Relaxed structures: Mg2InSbO6

A uniaxial stress strained Mg2InSbO6 along [0001]. Positive strain is tensile. Indices refer to the conventional cell of the ordered crystal (R3). The atoms and the rest of the lattice relaxed, so that the only stress is the imposed one.

Mg2InSbO6 (R3), relaxed in LAK (VASP):
{"group": "R3", "cell": {"a": 5.264, "c": 14.168}, "sites": [["In", "3a", 0, 0, 0.7891], ["Mg", "3a", 0, 0, 0.0002], ["Mg", "3a", 0, 0, 0.5056], ["O", "9b", 0.0114, 0.3597, 0.5666], ["O", "9b", 0.0508, 0.6797, 0.0603], ["Sb", "3a", 0, 0, 0.2991]]}

Mg2InSbO6 (R3), -2% uniaxial strain along [0001], relaxed in HSE06 (VASP):
{"group": "R3", "cell": {"a": 5.268, "c": 13.814}, "sites": [["In", "3a", 0, 0, 0.7883], ["Mg", "3a", 0, 0, 0.0015], ["Mg", "3a", 0, 0, 0.5068], ["O", "9b", 0.0114, 0.3617, 0.566], ["O", "9b", 0.0492, 0.6763, 0.0607], ["Sb", "3a", 0, 0, 0.2985]]}

Mg2InSbO6 (R3), -2% uniaxial strain along [0001], relaxed in PBEsol (VASP):
{"group": "R3", "cell": {"a": 5.289, "c": 13.814}, "sites": [["In", "3a", 0, 0, 0.787], ["Mg", "3a", 0, 0, 0.0012], ["Mg", "3a", 0, 0, 0.5067], ["O", "9b", 0.0139, 0.3184, 0.8993], ["O", "9b", 0.0507, 0.679, 0.0614], ["Sb", "3a", 0, 0, 0.2977]]}

Mg2InSbO6 (R3), -2% uniaxial strain along [0001], relaxed in r2SCAN (VASP):
{"group": "R3", "cell": {"a": 5.271, "c": 13.812}, "sites": [["In", "3a", 0, 0, 0.2124], ["Mg", "3a", 0, 0, 0.4935], ["Mg", "3a", 0, 0, 0.999], ["O", "9b", 0.0123, 0.7172, 0.6057], ["O", "9b", 0.0275, 0.346, 0.7672], ["Sb", "3a", 0, 0, 0.7018]]}

Mg2InSbO6 (R3), -1% uniaxial strain along [0001], relaxed in HSE06 (VASP):
{"group": "R3", "cell": {"a": 5.255, "c": 13.955}, "sites": [["In", "3a", 0, 0, 0.7889], ["Mg", "3a", 0, 0, 0.0009], ["Mg", "3a", 0, 0, 0.5063], ["O", "9b", 0.0112, 0.3617, 0.5661], ["O", "9b", 0.0488, 0.6763, 0.0605], ["Sb", "3a", 0, 0, 0.2989]]}

Mg2InSbO6 (R3), -1% uniaxial strain along [0001], relaxed in PBEsol (VASP):
{"group": "R3", "cell": {"a": 5.275, "c": 13.955}, "sites": [["In", "3a", 0, 0, 0.2123], ["Mg", "3a", 0, 0, 0.4938], ["Mg", "3a", 0, 0, 0.9994], ["O", "9b", 0.0124, 0.717, 0.6054], ["O", "9b", 0.0287, 0.3481, 0.7672], ["Sb", "3a", 0, 0, 0.7018]]}

Mg2InSbO6 (R3), -1% uniaxial strain along [0001], relaxed in r2SCAN (VASP):
{"group": "R3", "cell": {"a": 5.258, "c": 13.953}, "sites": [["In", "3a", 0, 0, 0.7883], ["Mg", "3a", 0, 0, 0.0005], ["Mg", "3a", 0, 0, 0.506], ["O", "9b", 0.0124, 0.3608, 0.5663], ["O", "9b", 0.0502, 0.6789, 0.0608], ["Sb", "3a", 0, 0, 0.2987]]}

Mg2InSbO6 (R3), +1% uniaxial strain along [0001], relaxed in HSE06 (VASP):
{"group": "R3", "cell": {"a": 5.229, "c": 14.237}, "sites": [["In", "3a", 0, 0, 0.7901], ["Mg", "3a", 0, 0, 0.5055], ["Mg", "3a", 0, 0, 0.9997], ["O", "9b", 0.0108, 0.3616, 0.5665], ["O", "9b", 0.0479, 0.6761, 0.0601], ["Sb", "3a", 0, 0, 0.2998]]}

Mg2InSbO6 (R3), +1% uniaxial strain along [0001], relaxed in PBEsol (VASP):
{"group": "R3", "cell": {"a": 5.249, "c": 14.237}, "sites": [["In", "3a", 0, 0, 0.211], ["Mg", "3a", 0, 0, 0.0005], ["Mg", "3a", 0, 0, 0.4948], ["O", "9b", 0.0123, 0.7161, 0.6058], ["O", "9b", 0.0285, 0.3476, 0.7669], ["Sb", "3a", 0, 0, 0.7009]]}

Mg2InSbO6 (R3), +1% uniaxial strain along [0001], relaxed in r2SCAN (VASP):
{"group": "R3", "cell": {"a": 5.232, "c": 14.235}, "sites": [["In", "3a", 0, 0, 0.7896], ["Mg", "3a", 0, 0, 0.5051], ["Mg", "3a", 0, 0, 0.9993], ["O", "9b", 0.012, 0.3606, 0.5666], ["O", "9b", 0.0493, 0.6787, 0.0604], ["Sb", "3a", 0, 0, 0.2996]]}

Mg2InSbO6 (R3), +2% uniaxial strain along [0001], relaxed in HSE06 (VASP):
{"group": "R3", "cell": {"a": 5.217, "c": 14.378}, "sites": [["In", "3a", 0, 0, 0.7907], ["Mg", "3a", 0, 0, 0.5051], ["Mg", "3a", 0, 0, 0.9992], ["O", "9b", 0.0106, 0.3615, 0.5666], ["O", "9b", 0.0474, 0.6759, 0.0599], ["Sb", "3a", 0, 0, 0.3003]]}

Mg2InSbO6 (R3), +2% uniaxial strain along [0001], relaxed in PBEsol (VASP):
{"group": "R3", "cell": {"a": 5.237, "c": 14.378}, "sites": [["In", "3a", 0, 0, 0.7896], ["Mg", "3a", 0, 0, 0.5048], ["Mg", "3a", 0, 0, 0.9989], ["O", "9b", 0.0141, 0.3618, 0.5666], ["O", "9b", 0.049, 0.6789, 0.0607], ["Sb", "3a", 0, 0, 0.2995]]}

Mg2InSbO6 (R3), +2% uniaxial strain along [0001], relaxed in r2SCAN (VASP):
{"group": "R3", "cell": {"a": 5.22, "c": 14.376}, "sites": [["In", "3a", 0, 0, 0.7902], ["Mg", "3a", 0, 0, 0.5048], ["Mg", "3a", 0, 0, 0.9988], ["O", "9b", 0.0118, 0.3605, 0.5668], ["O", "9b", 0.0488, 0.6786, 0.0602], ["Sb", "3a", 0, 0, 0.3]]}

Mg2InSbO6 (R3), +2% uniaxial strain along [0001], relaxed in LAK (VASP):
{"group": "R3", "cell": {"a": 5.241, "c": 14.45}, "sites": [["In", "3a", 0, 0, 0.7898], ["Mg", "3a", 0, 0, 0.5052], ["Mg", "3a", 0, 0, 0.9991], ["O", "9b", 0.0111, 0.3597, 0.567], ["O", "9b", 0.05, 0.6797, 0.06], ["Sb", "3a", 0, 0, 0.3]]}

Mg2InSbO6 (R3), +2% uniaxial strain along [0001], other dimensions held, relaxed in HSE06 (VASP):
{"group": "R3", "cell": {"a": 5.242, "c": 14.378}, "sites": [["In", "3a", 0, 0, 0.7906], ["Mg", "3a", 0, 0, 0.5054], ["Mg", "3a", 0, 0, 0.9995], ["O", "9b", 0.0102, 0.362, 0.5666], ["O", "9b", 0.0473, 0.675, 0.0598], ["Sb", "3a", 0, 0, 0.3002]]}

Mg2InSbO6 (R3), +2% uniaxial strain along [0001], other dimensions held, relaxed in PBEsol (VASP):
{"group": "R3", "cell": {"a": 5.262, "c": 14.378}, "sites": [["In", "3a", 0, 0, 0.7895], ["Mg", "3a", 0, 0, 0.5051], ["Mg", "3a", 0, 0, 0.9992], ["O", "9b", 0.0137, 0.3623, 0.5666], ["O", "9b", 0.0489, 0.6779, 0.0606], ["Sb", "3a", 0, 0, 0.2995]]}

Mg2InSbO6 (R3), +2% uniaxial strain along [0001], other dimensions held, relaxed in r2SCAN (VASP):
{"group": "R3", "cell": {"a": 5.245, "c": 14.376}, "sites": [["In", "3a", 0, 0, 0.2099], ["Mg", "3a", 0, 0, 0.0009], ["Mg", "3a", 0, 0, 0.4949], ["O", "9b", 0.011, 0.7153, 0.6065], ["O", "9b", 0.0277, 0.3447, 0.7666], ["Sb", "3a", 0, 0, 0.7]]}
